Relaxed structures from a DFT study of Ga on Hf's site near the interface of amorphous HfO2 on amorphous InGaZn4O7

They can include metastable forms and reference structures, such as a clean host or a free molecule. Learned potentials proposed many of the starting structures, and made any amorphous part.

A periodic cell (Ga12Hf39In11O157Zn44, charge -1), relaxed in r2SCAN:
263
Lattice="11 0 0 0 11 0 0 0 26.5684" pbc="T T T"
O 4.379 8.608 0.226
O 10.973 7.111 0.56
O 2.935 6.496 0.714
In 1.434 2.488 0.82
O 9.732 9.485 0.82
O 6.79 8.948 0.92
Zn 0.206 10.736 1.031
Zn 7.353 7.083 1.115
O 6.175 5.532 1.334
Zn 5.924 1.756 1.404
O 1.298 4.45 1.486
Zn 2.845 8.352 1.525
O 5.151 10.957 1.538
In 8.015 10.489 1.579
O 1.832 9.923 1.679
O 10.856 1.545 2.007
Zn 4.436 6.024 1.992
Zn 3.322 0.053 2.186
Zn 10.185 7.926 2.163
O 7.815 1.414 2.327
O 2.616 1.858 2.461
Zn 5.545 9.123 2.496
O 5.418 3.202 2.566
O 8.908 4.11 2.673
Zn 6.93 4.34 2.697
Ga 9.311 2.345 2.769
O 8.447 7.253 2.776
O 4.263 7.787 2.933
Zn 1.49 5.163 3.222
O 3.468 5.402 3.628
O 7.056 9.946 3.572
Zn 0.995 1.832 3.701
In 3.746 3.197 3.718
O 0.134 6.501 3.651
O 10.262 9.172 3.893
O 3.998 10.604 4.039
In 9.057 5.708 4.109
Zn 5.809 0.237 4.367
Zn 8.224 8.692 4.447
O 9.981 1.88 4.51
O 1.733 3.511 4.452
O 7.102 4.884 4.617
Ga 3.625 7.027 4.641
O 2.2 8.35 4.59
Zn 10.158 10.937 4.714
Ga 0.41 7.96 4.756
O 5.049 2.065 5.021
O 1.264 0.293 5.095
Ga 2.74 10.033 5.171
Zn 6.381 3.365 5.471
O 8.284 7.203 5.659
O 5.053 7.372 5.756
Zn 1.064 4.699 5.913
O 10.061 4.971 5.851
Zn 9.576 3.079 6.096
Zn 6.543 6.144 6.094
O 8.911 10.389 6.096
O 2.398 6.11 6.258
O 6.026 10.851 6.376
Ga 1.179 1.373 6.631
O 0.091 7.948 6.563
Zn 4.683 1.307 6.749
O 7.786 2.429 6.715
Zn 5.375 8.994 6.755
Ga 7.709 0.512 6.918
O 0.47 3.022 6.933
O 5.348 4.507 6.861
O 3.312 9.497 6.884
In 9.47 6.593 7.315
O 2.855 1.141 7.366
Zn 10.23 9.589 7.378
Zn 3.731 5.337 7.489
Zn 2.009 7.695 7.538
O 0.061 0.365 7.702
O 7.62 5.559 7.947
In 6.57 3.684 8.412
O 6.354 8.378 8.369
Ga 2.678 10.486 8.449
O 5.23 2.034 8.483
O 7.719 0.295 8.732
Zn 0.668 3.909 8.726
O 10.682 5.576 8.708
O 9.409 8.416 8.756
O 1.43 9.144 8.78
O 2.623 4.195 8.864
O 3.495 6.944 8.853
Zn 3.324 2.403 9.193
Ga 0.244 0.961 9.447
Zn 4.646 8.39 9.495
Zn 5.768 0.56 9.586
In 6.728 6.501 9.589
O 4.206 10.285 9.574
O 2.058 0.814 9.795
In 7.732 9.375 9.82
O 10.775 2.641 9.887
O 5.343 4.935 9.994
In 10.958 8.981 10.307
Zn 8.277 1.393 10.389
O 7.363 3.159 10.375
Ga 10.293 5.941 10.442
O 10.101 10.913 10.379
In 3.288 5.539 10.456
O 8.439 6.165 10.831
O 6.08 8.031 10.888
O 4.036 2.187 11.025
O 0.568 7.132 11.021
O 6.914 0.015 11.069
Zn 5.569 3.397 11.368
In 3.335 0.073 11.495
O 8.961 8.921 11.541
Zn 8.41 4.318 11.613
O 10.414 4.59 11.717
O 1.546 9.874 11.81
Zn 10.817 2.679 11.861
O 2.271 4.641 12.085
O 3.716 6.968 12.065
Zn 2.095 8.061 12.133
O 9.093 1.664 12.201
Zn 9.43 10.693 12.277
Zn 2.748 2.737 12.508
Zn 8.267 7.394 12.505
O 4.693 9.811 12.534
Ga 5.159 8.017 12.62
Zn 6.351 10.843 12.909
Zn 0.5 5.622 13.028
O 5.107 4.133 13.117
O 0.961 1.905 13.246
O 3.689 1.064 13.399
O 6.548 7.068 13.439
O 8.152 4.151 13.521
O 6.462 1.716 13.603
Zn 3.466 5.271 13.594
Zn 1.034 10.917 13.592
Ga 8.203 2.321 13.742
O 9.589 6.672 13.744
O 1.367 7.264 13.706
Zn 6.47 5.085 14.043
O 10.206 10.083 13.961
Zn 10.658 8.209 14.224
O 7.049 9.705 14.336
O 3.014 3.323 14.474
O 2.232 9.855 14.619
Zn 4.11 10.375 14.572
Hf 4.813 2.325 14.662
O 0.01 4.553 14.695
O 4.553 8.329 14.72
O 9.196 1.413 14.945
Hf 1.119 3.03 15.152
Hf 9.296 5.495 15.425
O 3.12 6.023 15.364
Hf 2.452 8.01 15.366
Hf 8.63 10.409 15.399
Hf 6.491 7.867 15.515
O 7.278 5.909 15.653
O 8.576 8.266 15.86
O 4.766 0.75 15.956
O 5.285 3.873 15.954
O 0.528 8.066 16.029
O 8.439 3.823 16.208
O 0.121 1.988 16.439
O 7.466 0.713 16.487
O 2.039 3.674 16.888
Hf 9.062 2.07 17.03
Hf 3.609 4.931 17.004
O 5.323 6.578 16.952
O 6.025 9.123 17.056
O 9.798 6.188 17.227
O 9.523 10.223 17.16
O 2.925 8.818 17.255
Hf 6.756 4.573 17.425
Hf 10.08 8.235 17.369
Hf 5.886 0.146 17.617
O 2.213 0.954 17.998
O 10.343 3.739 18.22
Hf 4.545 7.91 18.197
Ga 2.129 10.212 18.22
O 7.428 2.811 18.275
Hf 0.936 2.422 18.405
O 3.099 6.281 18.44
O 4.964 4.223 18.468
O 10.118 1.238 18.591
O 0.477 9.366 18.588
O 7.657 5.774 18.788
O 4.608 9.953 18.851
O 7.425 0.148 19.024
O 8.938 8.49 19.084
O 5.169 1.51 19.198
Hf 9.596 5.216 19.26
O 2.304 3.762 19.433
Hf 9.33 10.606 19.441
O 0.349 6.812 19.494
O 5.637 7.477 19.857
Hf 4.207 3.207 20.051
Hf 7.244 1.975 20.239
Hf 1.871 5.596 20.216
O 2.35 10.247 20.236
O 8.628 3.628 20.449
Hf 7.672 7.671 20.382
Hf 0.955 8.596 20.428
O 0.663 1.962 20.518
Hf 4.423 10.95 20.544
O 10.934 4.664 20.835
O 2.686 7.562 20.797
O 8.932 1.046 20.889
O 10.842 10.262 21.004
O 3.349 1.564 21.142
O 5.91 3.346 21.123
O 8.932 6.36 21.066
O 3.68 5.066 21.236
O 8.29 9.478 21.33
O 6.176 0.486 21.432
Hf 10.018 2.665 21.521
Hf 1.561 0.625 21.726
Hf 4.676 7.3 21.698
O 4.67 9.42 21.872
O 10.895 7.918 22.128
O 6.656 7.961 22.229
O 1.43 5.882 22.389
Hf 10.227 5.799 22.538
O 5.795 5.828 22.681
O 7.879 2.465 22.754
O 1.737 9.658 22.839
Hf 9.816 9.838 22.792
Hf 6.544 10.025 22.755
O 10.882 1.071 22.924
O 1.83 3.296 23.008
Hf 6.595 3.997 22.979
O 10.328 3.821 23.221
Hf 3.064 4.702 23.206
O 3.592 7.19 23.401
Hf 1.554 7.692 23.438
O 8.313 5.417 23.526
O 8.258 10.822 23.614
O 2.377 0.967 23.696
O 4.683 3.436 23.652
O 8.805 8.234 23.815
Hf 7.102 7.025 24.124
O 5.722 0.53 24.242
Hf 0.582 2.437 24.432
O 10.998 6.667 24.517
O 5.987 8.821 24.561
O 10.856 9.572 24.623
Hf 7.786 1.48 24.68
Hf 4.066 1.841 24.839
Zn 9.166 4.068 24.942
Hf 1.85 10.419 24.887
O 7.198 3.534 25.027
O 2.531 5.617 24.955
O 9.583 2.024 25.128
O 2.204 8.42 25.235
O 5.593 6.085 25.301
Hf 3.924 7.167 25.524
O 2.406 2.826 25.587
Hf 9.864 8.068 25.625
O 3.641 10.977 25.739
O 0.023 4.047 25.76
O 8.21 6.965 25.936
O 0.844 0.794 26.021
Hf 5.543 10.154 26.087
Zn 5.901 4.362 26.284
O 7.25 0.386 26.357
O 5.095 2.561 26.374
Hf 1.1 5.622 26.42

A periodic cell (Ga12Hf39In11O157Zn44, charge +1), relaxed in HSE06:
263
Lattice="11 0 0 0 11 0 0 0 26.5684" pbc="T T T"
O 4.395 8.572 0.121
O 2.945 6.448 0.63
O 10.968 7.076 0.552
In 1.524 2.486 0.789
O 6.772 8.934 0.925
O 9.731 9.465 0.889
Zn 0.177 10.768 1.024
Zn 7.34 7.069 1.108
O 6.165 5.512 1.314
Zn 5.912 1.754 1.413
O 1.328 4.436 1.425
Zn 2.857 8.347 1.417
O 1.856 9.934 1.526
O 5.164 10.944 1.515
In 7.995 10.475 1.561
O 10.897 1.57 1.981
Zn 4.423 6.014 1.958
Zn 3.324 0.038 2.165
Zn 10.193 7.901 2.184
O 7.844 1.401 2.263
O 2.646 1.856 2.438
Zn 5.538 9.132 2.508
O 5.436 3.178 2.606
Ga 9.329 2.336 2.722
O 8.913 4.097 2.661
Zn 6.935 4.338 2.686
O 8.447 7.214 2.773
O 4.228 7.793 2.862
Zn 1.486 5.144 3.174
O 3.464 5.404 3.603
O 7.051 9.938 3.578
Zn 1.002 1.829 3.686
In 3.75 3.193 3.714
O 0.136 6.482 3.655
O 10.264 9.143 3.928
O 3.987 10.567 4.028
In 9.066 5.67 4.1
Zn 5.784 0.214 4.399
O 1.741 3.509 4.415
Zn 8.217 8.626 4.378
O 9.976 1.865 4.469
O 7.114 4.86 4.607
Ga 3.631 7.041 4.579
O 2.195 8.333 4.6
Zn 10.143 10.928 4.696
Ga 0.411 7.926 4.778
O 5.016 2.064 5.045
O 1.276 0.294 5.098
Ga 2.731 10.017 5.177
Zn 6.368 3.356 5.468
O 8.294 7.174 5.652
O 5.056 7.383 5.692
O 10.063 4.939 5.842
Zn 1.065 4.657 5.895
Zn 6.536 6.136 6.044
Zn 9.577 3.042 6.064
O 8.925 10.451 6.12
O 2.377 6.072 6.276
O 6.014 10.852 6.401
O 0.089 7.931 6.587
Ga 1.192 1.325 6.657
O 7.775 2.425 6.732
Zn 5.361 8.98 6.741
Zn 4.671 1.317 6.779
Ga 7.692 0.52 6.936
O 0.462 2.966 6.928
O 5.375 4.514 6.875
O 3.278 9.48 6.898
In 9.479 6.541 7.288
Zn 10.174 9.566 7.343
O 2.86 1.116 7.412
Zn 3.721 5.295 7.467
Zn 2.014 7.663 7.547
O 0.176 0.25 7.761
O 7.655 5.52 7.966
In 6.592 3.664 8.401
O 6.349 8.356 8.36
O 5.24 2.036 8.524
Ga 2.669 10.451 8.485
O 7.73 0.275 8.749
Zn 0.666 3.885 8.713
O 10.685 5.568 8.721
O 9.375 8.397 8.744
O 3.527 6.902 8.848
O 2.63 4.155 8.886
O 1.516 9.046 8.922
Zn 3.327 2.363 9.228
Ga 0.296 0.917 9.484
In 6.734 6.475 9.548
Zn 4.642 8.374 9.462
Zn 5.774 0.519 9.57
O 4.222 10.264 9.588
In 7.701 9.36 9.812
O 2.097 0.771 9.851
O 10.812 2.598 9.891
O 5.36 4.921 10.004
In 10.879 8.911 10.236
Zn 8.251 1.377 10.413
O 7.367 3.151 10.386
In 3.325 5.516 10.424
Ga 10.253 5.919 10.436
O 10.182 10.862 10.43
O 8.412 6.156 10.846
O 6.105 7.983 10.858
O 6.917 -0.001 11.082
O 4.022 2.166 11.104
O 0.489 7.131 11.093
Zn 5.572 3.385 11.351
In 3.386 0.058 11.542
O 8.925 8.914 11.515
Zn 8.4 4.314 11.612
O 10.399 4.588 11.72
Zn 10.801 2.671 11.851
O 1.664 9.932 12.042
O 2.282 4.674 12.06
O 3.7 6.971 12.051
Zn 2.08 8.071 12.075
O 9.097 1.647 12.215
Zn 9.459 10.656 12.272
Zn 2.721 2.734 12.489
Zn 8.206 7.411 12.485
Ga 5.161 8.016 12.521
O 4.736 9.787 12.52
Zn 0.618 5.649 12.919
Zn 6.339 10.823 12.934
O 5.155 4.137 13.113
O 0.965 1.922 13.258
O 3.693 0.984 13.526
O 8.164 4.158 13.549
O 6.463 7.126 13.499
O 6.455 1.705 13.61
Zn 3.515 5.249 13.558
Ga 8.187 2.305 13.722
O 1.364 7.359 13.72
Zn 1.076 10.912 13.702
O 9.471 6.758 13.813
O 10.221 10.074 13.972
Zn 6.446 5.124 14.101
Zn 10.646 8.19 14.31
O 3.032 3.339 14.402
O 7.152 9.704 14.368
O 0.081 4.589 14.578
Hf 4.828 2.359 14.652
O 4.445 8.478 14.796
Zn 4.003 10.463 14.808
O 9.104 1.426 14.992
Hf 1.139 3.05 15.088
O 2.033 10.137 15.225
Hf 9.273 5.351 15.251
O 3.111 6.005 15.35
Hf 2.522 7.934 15.35
Hf 8.718 10.356 15.428
Hf 6.532 7.937 15.555
O 7.323 5.997 15.674
O 5.303 3.957 15.913
O 4.875 0.868 16.042
O 0.527 8.092 16.102
O 8.309 3.781 16.154
O 8.615 8.437 16.165
O 0.056 2.166 16.434
O 7.662 0.482 16.718
O 2.125 3.608 16.829
O 5.296 6.615 16.946
O 10.379 10.529 16.935
Hf 8.998 2.124 17.032
Hf 3.621 4.972 17.047
O 9.841 5.914 17.086
O 5.945 9.148 17.062
O 2.894 8.746 17.199
Ga 1.512 10.137 17.172
Hf 6.738 4.644 17.39
Hf 10.264 7.825 17.609
Hf 5.885 0.145 17.708
O 1.962 0.738 17.89
O 10.076 0.412 18.039
Hf 4.496 7.999 18.187
Hf 1.07 2.413 18.315
O 7.423 2.858 18.295
O 10.178 3.315 18.42
O 4.987 4.279 18.435
O 3.053 6.306 18.444
O 0.616 9.131 18.625
O 7.69 5.85 18.763
O 8.834 8.543 18.944
O 4.65 9.966 18.928
O 7.323 0.15 19.178
O 5.145 1.563 19.211
O 0.167 6.582 19.178
O 2.309 3.828 19.325
Hf 9.541 5.053 19.278
Hf 9.128 10.472 19.718
O 5.598 7.423 19.831
Hf 4.208 3.298 20.053
Hf 1.799 5.656 20.151
Hf 7.194 2.032 20.313
Hf 7.635 7.59 20.284
O 0.641 1.967 20.373
Hf 1.148 8.921 20.515
Hf 4.409 0.021 20.576
O 9.031 1.234 20.633
O 8.565 3.728 20.567
O 2.412 10.44 20.618
O 10.927 4.654 20.811
O 2.647 7.554 20.801
O 8.957 6.368 20.992
O 10.761 10.312 21.038
O 3.405 1.744 21.147
O 5.898 3.45 21.098
O 3.585 5.015 21.247
O 8.271 9.458 21.302
O 6.161 0.546 21.489
Hf 10.082 2.758 21.496
Hf 4.689 7.298 21.693
Hf 1.614 0.907 21.811
O 4.731 9.416 21.831
O 10.971 7.882 22.034
O 6.693 7.921 22.169
O 1.4 5.813 22.363
Hf 10.175 5.861 22.543
O 7.794 2.422 22.679
O 5.767 5.835 22.669
Hf 6.57 9.99 22.716
O 1.686 3.073 22.819
O 10.842 1.171 22.898
Hf 9.949 9.76 22.901
Hf 6.559 4.008 22.98
O 1.475 9.647 22.951
Hf 2.902 4.518 23.149
O 10.288 3.885 23.22
O 3.621 7.319 23.392
Hf 1.582 7.616 23.419
O 8.273 5.42 23.498
O 8.312 10.798 23.535
O 4.617 3.414 23.611
O 2.475 0.875 23.72
O 8.9 8.159 23.76
Hf 7.105 7.034 24.103
O 5.73 0.535 24.247
Hf 0.465 2.445 24.481
O 10.995 6.686 24.492
O 6.093 8.859 24.505
Hf 7.765 1.427 24.616
Hf 4.082 1.809 24.845
O 2.475 5.636 24.813
O 10.754 9.678 24.799
Zn 9.104 4.083 24.935
Hf 1.843 10.389 24.943
O 7.163 3.493 24.982
O 9.534 2.039 25.13
O 2.148 8.383 25.237
O 5.611 6.082 25.266
O 2.37 2.903 25.458
Hf 3.919 7.121 25.466
O 10.965 4.083 25.733
Hf 9.867 8.057 25.667
O 3.652 10.977 25.771
O 8.198 6.99 25.917
O 0.855 0.861 26.01
Hf 5.56 10.14 26.076
O 7.283 0.336 26.303
Zn 5.892 4.352 26.265
O 5.052 2.574 26.396
Hf 1.1 5.614 26.369

A periodic cell (Ga12Hf39In11O157Zn44, net moment 1 μB), relaxed in HSE06:
263
Lattice="11 0 0 0 11 0 0 0 26.5684" pbc="T T T"
O 4.376 8.597 0.19
O 10.956 7.099 0.548
O 2.925 6.487 0.69
In 1.453 2.481 0.811
O 9.728 9.48 0.826
O 6.776 8.943 0.92
Zn 0.205 10.742 1.028
Zn 7.345 7.075 1.112
O 6.163 5.523 1.32
Zn 5.913 1.754 1.397
O 1.297 4.439 1.464
Zn 2.851 8.355 1.498
O 5.14 10.955 1.51
In 8.003 10.48 1.552
O 1.839 9.927 1.651
O 10.874 1.556 1.989
Zn 4.429 6.032 1.986
Zn 3.316 0.06 2.195
Zn 10.19 7.914 2.17
O 7.838 1.403 2.272
O 2.622 1.869 2.452
Zn 5.539 9.139 2.501
O 5.416 3.192 2.566
Ga 9.318 2.339 2.742
O 8.903 4.1 2.674
Zn 6.922 4.342 2.695
O 8.453 7.229 2.773
O 4.25 7.796 2.915
Zn 1.497 5.159 3.2
O 3.473 5.407 3.624
O 7.061 9.948 3.564
Zn 0.998 1.843 3.7
In 3.752 3.199 3.712
O 0.14 6.497 3.655
O 10.266 9.162 3.905
O 4.002 10.595 4.039
In 9.062 5.688 4.106
Zn 5.806 0.227 4.393
O 1.748 3.519 4.436
Zn 8.228 8.655 4.396
O 9.984 1.876 4.482
O 7.107 4.877 4.61
Ga 3.631 7.037 4.628
O 2.201 8.349 4.614
Zn 10.158 10.935 4.716
Ga 0.412 7.949 4.766
O 5.041 2.084 5.029
O 1.279 0.302 5.104
Ga 2.745 10.034 5.179
Zn 6.385 3.372 5.494
O 8.295 7.19 5.653
O 5.061 7.385 5.733
O 10.065 4.963 5.843
Zn 1.071 4.687 5.905
Zn 9.59 3.066 6.08
Zn 6.547 6.148 6.072
O 8.93 10.431 6.119
O 2.401 6.101 6.271
O 6.037 10.864 6.388
Ga 1.196 1.361 6.649
O 0.085 7.942 6.57
O 7.795 2.435 6.728
Zn 4.69 1.325 6.76
Zn 5.381 8.996 6.76
Ga 7.714 0.527 6.936
O 0.48 3.007 6.93
O 5.375 4.524 6.886
O 3.323 9.512 6.89
In 9.478 6.577 7.302
O 2.869 1.14 7.385
Zn 10.216 9.586 7.375
Zn 3.734 5.331 7.495
Zn 2.013 7.685 7.546
O 0.112 0.337 7.731
O 7.642 5.558 7.971
In 6.587 3.695 8.425
O 6.363 8.38 8.383
O 5.255 2.048 8.495
Ga 2.689 10.484 8.464
O 7.725 0.291 8.747
Zn 0.675 3.914 8.722
O 10.681 5.58 8.711
O 9.411 8.423 8.768
O 1.467 9.124 8.811
O 2.636 4.193 8.884
O 3.513 6.935 8.87
Zn 3.34 2.399 9.203
Ga 0.277 0.956 9.464
Zn 4.655 8.39 9.495
Zn 5.783 0.552 9.58
In 6.743 6.508 9.583
O 4.22 10.286 9.592
O 2.085 0.808 9.811
In 7.742 9.379 9.825
O 10.809 2.635 9.893
O 5.366 4.948 10.014
In 10.958 8.988 10.284
Zn 8.276 1.394 10.409
O 7.373 3.165 10.385
Ga 10.285 5.957 10.435
O 10.138 10.915 10.406
In 3.319 5.536 10.455
O 8.438 6.173 10.839
O 6.099 8.027 10.885
O 4.046 2.185 11.041
O 0.534 7.158 11.036
O 6.929 0.011 11.082
Zn 5.573 3.4 11.369
In 3.366 0.072 11.503
O 8.961 8.934 11.54
Zn 8.421 4.33 11.616
O 10.42 4.609 11.714
O 1.583 9.894 11.826
Zn 10.814 2.69 11.856
O 2.296 4.658 12.083
O 3.725 6.985 12.06
Zn 2.088 8.062 12.116
O 9.102 1.667 12.222
Zn 9.442 10.687 12.288
Zn 2.756 2.748 12.506
Zn 8.27 7.406 12.495
Ga 5.175 8.021 12.589
O 4.721 9.815 12.568
Zn 6.377 10.843 12.929
Zn 0.518 5.635 13.013
O 5.125 4.132 13.137
O 0.964 1.919 13.252
O 3.699 1.073 13.406
O 8.158 4.162 13.533
O 6.546 7.103 13.454
O 6.473 1.714 13.627
Zn 3.481 5.275 13.592
Zn 1.058 10.915 13.578
Ga 8.203 2.33 13.737
O 1.371 7.277 13.702
O 9.566 6.718 13.783
O 10.211 10.115 13.997
Zn 6.485 5.114 14.05
Zn 10.675 8.233 14.238
O 7.117 9.727 14.391
O 3.006 3.329 14.485
O 2.23 9.864 14.643
Zn 4.101 10.388 14.588
Hf 4.815 2.345 14.651
O 0.005 4.556 14.683
O 4.57 8.35 14.776
O 9.167 1.456 14.991
Hf 1.107 3.027 15.129
Hf 9.306 5.512 15.417
O 3.135 6.031 15.364
Hf 2.466 8.014 15.356
Hf 6.512 7.917 15.519
Hf 8.68 10.422 15.471
O 7.3 5.968 15.661
O 4.79 0.774 15.955
O 5.287 3.895 15.959
O 0.535 8.036 16.032
O 8.626 8.331 15.976
O 8.396 3.869 16.216
O 0.1 2.028 16.458
O 7.503 0.695 16.563
O 2.021 3.682 16.876
Hf 9.019 2.158 17.025
Hf 3.603 4.941 17.002
O 5.341 6.548 16.985
O 6.016 9.121 17.089
O 2.939 8.805 17.235
O 9.836 6.125 17.253
O 9.595 10.247 17.285
Hf 6.72 4.63 17.424
Hf 10.166 8.167 17.442
Hf 5.86 0.15 17.621
O 2.204 0.933 17.98
Hf 4.542 7.908 18.185
Ga 2.183 10.191 18.236
O 7.413 2.841 18.288
O 10.236 3.565 18.312
Hf 1.003 2.441 18.361
O 3.087 6.289 18.431
O 10.146 1.042 18.517
O 4.947 4.23 18.466
O 0.561 9.29 18.589
O 7.641 5.805 18.821
O 4.534 9.979 18.831
O 7.347 0.123 19.065
O 8.9 8.439 19.075
O 5.153 1.523 19.202
Hf 9.556 5.172 19.293
O 2.297 3.784 19.397
O 0.33 6.815 19.492
Hf 9.189 10.493 19.507
O 5.607 7.486 19.858
Hf 4.189 3.224 20.054
Hf 1.86 5.613 20.207
Hf 7.204 1.998 20.252
O 2.337 10.259 20.255
O 0.628 1.945 20.439
Hf 7.639 7.612 20.373
O 8.584 3.671 20.493
Hf 0.961 8.611 20.454
Hf 4.412 10.968 20.545
O 8.955 1.113 20.755
O 10.928 4.648 20.818
O 2.676 7.553 20.803
O 10.798 10.243 20.996
O 3.324 1.574 21.119
O 5.882 3.364 21.118
O 8.939 6.341 21.058
O 3.648 5.047 21.232
O 8.272 9.474 21.291
O 6.156 0.498 21.434
Hf 10.026 2.691 21.501
Hf 1.532 0.639 21.707
Hf 4.665 7.311 21.705
O 4.664 9.425 21.861
O 10.88 7.899 22.131
O 6.654 7.961 22.215
O 1.409 5.873 22.378
Hf 10.213 5.798 22.549
O 7.841 2.441 22.708
O 5.791 5.832 22.658
O 1.681 9.649 22.817
Hf 9.823 9.788 22.807
Hf 6.528 10.023 22.751
O 10.864 1.11 22.873
O 1.801 3.277 22.982
Hf 6.589 4.001 22.971
O 10.31 3.828 23.208
Hf 3.032 4.683 23.196
O 3.577 7.18 23.394
Hf 1.539 7.675 23.44
O 8.296 5.417 23.52
O 4.665 3.441 23.638
O 8.261 10.813 23.567
O 2.36 0.951 23.67
O 8.804 8.222 23.805
Hf 7.091 7.026 24.12
O 5.723 0.525 24.222
Hf 0.565 2.431 24.426
O 10.982 6.667 24.509
O 5.997 8.828 24.536
Hf 7.776 1.459 24.648
O 10.842 9.57 24.629
Hf 4.061 1.837 24.825
Zn 9.154 4.051 24.935
O 2.499 5.62 24.932
Hf 1.846 10.417 24.873
O 7.191 3.514 24.995
O 9.57 2.017 25.094
O 2.197 8.419 25.215
O 5.581 6.081 25.277
Hf 3.905 7.151 25.513
O 2.398 2.818 25.567
Hf 9.852 8.065 25.635
O 0.014 4.039 25.741
O 3.641 10.972 25.702
O 8.198 6.973 25.925
O 0.842 0.794 25.999
Hf 5.539 10.146 26.079
O 7.259 0.352 26.316
Zn 5.896 4.356 26.264
O 5.094 2.55 26.351
Hf 1.085 5.61 26.41
